Relaxed structures from a DFT study of anatase TiO2 with 1 Si for Ti in 8 formula units; stress-free

They can include metastable forms, forms that only their symmetry keeps from distorting, and reference structures, such as a clean host or a free molecule. Many lattices were held, and may come from another functional. Learned potentials proposed many of the starting structures, and made any amorphous part.

A crystal, started in the anatase structure (Ti7SiO16), relaxed in PBEsol with the lattice free:
{"group": "P-42m", "cell": {"a": 5.273, "c": 9.486}, "sites": [["O", "2g", 0, 0, 0.1879], ["O", "2h", 0.5, 0.5, 0.2026], ["O", "4m", 0, 0.5, 0.2898], ["O", "4n", 0.2405, 0.2405, 0.0327], ["O", "4n", 0.248, 0.248, 0.454], ["Si", "1a", 0, 0, 0], ["Ti", "1d", 0.5, 0.5, 0], ["Ti", "2f", 0, 0.5, 0.5], ["Ti", "4n", 0.2483, 0.2483, 0.243]]}

A crystal, started in the anatase structure (Ti7SiO16), relaxed in r2SCAN+rVV10 with the lattice free:
{"group": "P-42m", "cell": {"a": 5.277, "c": 9.452}, "sites": [["O", "2g", 0, 0, 0.1878], ["O", "2h", 0.5, 0.5, 0.2031], ["O", "4m", 0, 0.5, 0.289], ["O", "4n", 0.2399, 0.2399, 0.0318], ["O", "4n", 0.248, 0.248, 0.4545], ["Si", "1a", 0, 0, 0], ["Ti", "1d", 0.5, 0.5, 0], ["Ti", "2f", 0, 0.5, 0.5], ["Ti", "4n", 0.248, 0.248, 0.2427]]}

A crystal, started in the anatase structure (Ti7SiO16), relaxed in LDA with the lattice free:
{"group": "P-42m", "cell": {"a": 5.233, "c": 9.406}, "sites": [["O", "2g", 0, 0, 0.1885], ["O", "2h", 0.5, 0.5, 0.2031], ["O", "4m", 0, 0.5, 0.2896], ["O", "4n", 0.2405, 0.2405, 0.0323], ["O", "4n", 0.248, 0.248, 0.4543], ["Si", "1a", 0, 0, 0], ["Ti", "1d", 0.5, 0.5, 0], ["Ti", "2f", 0, 0.5, 0.5], ["Ti", "4n", 0.2483, 0.2483, 0.2432]]}
